Relaxed surfaces of Ta3GaGe5 (C2)

Miller indices refer to the conventional cell with roughly a = 4.9 Å, b = 8.5 Å, c = 6.8 Å, beta = 90.1°. A slab's termination, or an adsorbate's site, needn't be the most stable one. Unless it was free, the lattice is the bulk crystal's, which may come from another functional.

A (201) slab (4 Ga, 20 Ge and 12 Ta atoms), relaxed in r2SCAN:
36
Lattice="8.3836 0 0 -3.9901 7.3732 0 0 0 22.6841" pbc="T T F"
Ge 0.611 5.568 7.384
Ge 5.965 0.759 7.534
Ga 3.339 1.034 7.661
Ta -0.883 3.048 7.806
Ge 4.945 3.905 7.849
Ge 0.182 0.571 7.983
Ge 1.666 3.178 8.04
Ta -1.92 6.039 7.954
Ta 3.056 5.672 8.347
Ge 5.967 2.174 9.786
Ge -0.857 4.768 9.907
Ta 0.629 7.147 9.87
Ta 3.426 2.892 9.993
Ge 2.019 0.448 10.06
Ga 4.989 5.354 10.238
Ta 0.189 2.404 10.404
Ge 3.275 7.299 10.506
Ge 1.718 4.832 10.578
Ge -0.896 6.39 12.106
Ge 4.523 1.56 12.178
Ta 6.08 3.889 12.28
Ga 1.997 2.142 12.446
Ge 3.489 4.568 12.624
Ta -3.416 6.969 12.691
Ge 0.273 4.094 12.777
Ta 1.658 6.534 12.814
Ge 7.118 1.489 12.898
Ta 3.196 0.593 14.338
Ge -2.326 5.557 14.644
Ge 4.471 3.011 14.701
Ta 1.897 3.764 14.73
Ge 0.743 1.413 14.836
Ta -1.227 3.253 14.878
Ga 3.376 6.008 15.023
Ge 5.874 0.814 15.15
Ge 0.279 5.766 15.301

A (201) slab with H added as an adsorbate (4 Ga, 20 Ge, 1 H and 12 Ta atoms), relaxed in r2SCAN with the first 18 atoms held:
37
Lattice="8.3836 0 0 -3.9901 7.3732 0 0 0 22.6841" pbc="T T F"
Ge 0.611 5.568 6.134
Ge 5.965 0.759 6.284
Ga 3.339 1.034 6.411
Ta -0.883 3.048 6.556
Ge 4.945 3.905 6.599
Ge 0.182 0.571 6.733
Ta -1.92 6.039 6.704
Ge 1.666 3.178 6.79
Ta 3.056 5.672 7.097
Ge 5.967 2.174 8.536
Ta 0.629 7.147 8.62
Ta 3.426 2.892 8.743
Ge -0.857 4.768 8.657
Ge 2.019 0.448 8.81
Ga 4.989 5.354 8.988
Ta 0.189 2.404 9.154
Ge 1.718 4.832 9.328
Ge 3.275 7.299 9.256
Ge -0.892 6.387 10.845
Ge 4.522 1.556 10.927
Ta 6.088 3.883 11.019
Ga 1.986 2.142 11.198
Ge 3.498 4.556 11.368
Ta -3.403 6.978 11.425
Ge 0.279 4.095 11.533
Ta 1.657 6.521 11.588
Ge 7.113 1.481 11.661
Ta 3.165 0.596 13.074
Ge 4.481 2.972 13.395
Ge -2.354 5.539 13.384
Ta 1.913 3.802 13.502
Ge 0.753 1.431 13.637
Ta -1.237 3.251 13.618
Ga 3.412 6.194 13.679
Ge 5.811 0.811 13.935
Ge 0.208 5.763 14.015
H 2.904 4.874 14.724

A (201) slab with H added as an adsorbate (4 Ga, 20 Ge, 1 H and 12 Ta atoms), relaxed in r2SCAN with the first 18 atoms held:
37
Lattice="8.3836 0 0 -3.9901 7.3732 0 0 0 22.6841" pbc="T T F"
Ge 0.611 5.568 6.134
Ge 5.965 0.759 6.284
Ga 3.339 1.034 6.411
Ta -0.883 3.048 6.556
Ge 4.945 3.905 6.599
Ge 0.182 0.571 6.733
Ta -1.92 6.039 6.704
Ge 1.666 3.178 6.79
Ta 3.056 5.672 7.097
Ge 5.967 2.174 8.536
Ta 0.629 7.147 8.62
Ta 3.426 2.892 8.743
Ge -0.857 4.768 8.657
Ge 2.019 0.448 8.81
Ga 4.989 5.354 8.988
Ta 0.189 2.404 9.154
Ge 1.718 4.832 9.328
Ge 3.275 7.299 9.256
Ge 4.525 1.565 10.924
Ge -0.889 6.407 10.858
Ta 6.078 3.912 11.055
Ga 1.987 2.156 11.213
Ge 3.493 4.566 11.336
Ta -3.427 6.932 11.411
Ta 1.688 6.547 11.522
Ge 7.136 1.504 11.621
Ge 0.267 4.116 11.569
Ta 3.203 0.614 13.072
Ge 4.454 3.031 13.417
Ge -2.251 5.575 13.444
Ge 0.741 1.28 13.531
Ta 1.785 3.757 13.585
Ta -1.197 3.206 13.681
Ga 3.438 5.972 13.723
Ge 5.904 0.831 13.914
Ge 0.492 5.983 14.088
H 0.336 3.529 14.818

A (201) slab with H added as an adsorbate (4 Ga, 20 Ge, 1 H and 12 Ta atoms), relaxed in r2SCAN with the first 18 atoms held:
37
Lattice="8.3836 0 0 -3.9901 7.3732 0 0 0 22.6841" pbc="T T F"
Ge 0.611 5.568 6.134
Ge 5.965 0.759 6.284
Ga 3.339 1.034 6.411
Ta -0.883 3.048 6.556
Ge 4.945 3.905 6.599
Ge 0.182 0.571 6.733
Ta -1.92 6.039 6.704
Ge 1.666 3.178 6.79
Ta 3.056 5.672 7.097
Ge 5.967 2.174 8.536
Ta 0.629 7.147 8.62
Ta 3.426 2.892 8.743
Ge -0.857 4.768 8.657
Ge 2.019 0.448 8.81
Ga 4.989 5.354 8.988
Ta 0.189 2.404 9.154
Ge 1.718 4.832 9.328
Ge 3.275 7.299 9.256
Ge 4.533 1.546 10.925
Ge -0.891 6.38 10.859
Ta 6.068 3.876 10.959
Ga 1.989 2.134 11.206
Ge 3.501 4.548 11.351
Ta -3.412 6.971 11.433
Ge 0.247 4.097 11.565
Ta 1.668 6.523 11.563
Ge 7.128 1.514 11.666
Ta 3.216 0.582 13.087
Ge -2.288 5.516 13.334
Ge 4.503 3.004 13.391
Ta 1.916 3.759 13.478
Ge 0.768 1.385 13.605
Ga 3.428 6.007 13.722
Ta -1.201 3.213 13.809
Ge 5.865 0.795 13.903
Ge 0.326 5.774 14.067
H -1.815 3.422 15.475

A (201) slab with N added as an adsorbate (4 Ga, 20 Ge, 1 N and 12 Ta atoms), relaxed in r2SCAN with the first 18 atoms held:
37
Lattice="8.3836 0 0 -3.9901 7.3732 0 0 0 22.6841" pbc="T T F"
Ge 0.611 5.568 6.134
Ge 5.965 0.759 6.284
Ga 3.339 1.034 6.411
Ta -0.883 3.048 6.556
Ge 4.945 3.905 6.599
Ge 0.182 0.571 6.733
Ta -1.92 6.039 6.704
Ge 1.666 3.178 6.79
Ta 3.056 5.672 7.097
Ge 5.967 2.174 8.536
Ta 0.629 7.147 8.62
Ta 3.426 2.892 8.743
Ge -0.857 4.768 8.657
Ge 2.019 0.448 8.81
Ga 4.989 5.354 8.988
Ta 0.189 2.404 9.154
Ge 1.718 4.832 9.328
Ge 3.275 7.299 9.256
Ge 4.531 1.542 10.929
Ge -0.893 6.393 10.865
Ta 6.078 3.888 11.026
Ga 1.999 2.118 11.183
Ge 3.514 4.551 11.317
Ta -3.435 6.968 11.368
Ge 0.276 4.063 11.521
Ta 1.663 6.506 11.59
Ge 7.112 1.492 11.674
Ta 3.193 0.651 13.095
Ge -2.346 5.596 13.365
Ge 0.729 1.301 13.521
Ge 4.49 3.048 13.509
Ta 1.86 3.767 13.539
Ta -1.158 3.302 13.719
Ga 3.45 6.036 13.695
Ge 5.904 0.863 13.975
Ge 0.308 6.012 14.126
N 0.36 4.233 14.762

A (201) slab with N added as an adsorbate (4 Ga, 20 Ge, 1 N and 12 Ta atoms), relaxed in r2SCAN with the first 18 atoms held:
37
Lattice="8.3836 0 0 -3.9901 7.3732 0 0 0 22.6841" pbc="T T F"
Ge 0.611 5.568 6.134
Ge 5.965 0.759 6.284
Ga 3.339 1.034 6.411
Ta -0.883 3.048 6.556
Ge 4.945 3.905 6.599
Ge 0.182 0.571 6.733
Ta -1.92 6.039 6.704
Ge 1.666 3.178 6.79
Ta 3.056 5.672 7.097
Ge 5.967 2.174 8.536
Ta 0.629 7.147 8.62
Ta 3.426 2.892 8.743
Ge -0.857 4.768 8.657
Ge 2.019 0.448 8.81
Ga 4.989 5.354 8.988
Ta 0.189 2.404 9.154
Ge 1.718 4.832 9.328
Ge 3.275 7.299 9.256
Ge -0.901 6.381 10.837
Ge 4.52 1.544 10.92
Ta 6.093 3.896 11.02
Ga 1.988 2.132 11.199
Ge 3.504 4.6 11.341
Ta -3.415 7.002 11.465
Ge 7.101 1.517 11.589
Ge 0.29 4.095 11.559
Ta 1.68 6.54 11.552
Ta 3.105 0.66 13.212
Ge 4.573 3.136 13.295
Ge -2.299 5.579 13.369
Ta -1.249 3.279 13.632
Ta 1.927 3.606 13.572
Ge 0.339 1.212 13.767
Ga 3.293 5.993 13.831
Ge 5.726 0.817 13.918
Ge 0.292 5.718 13.979
N 2.121 1.814 14.453
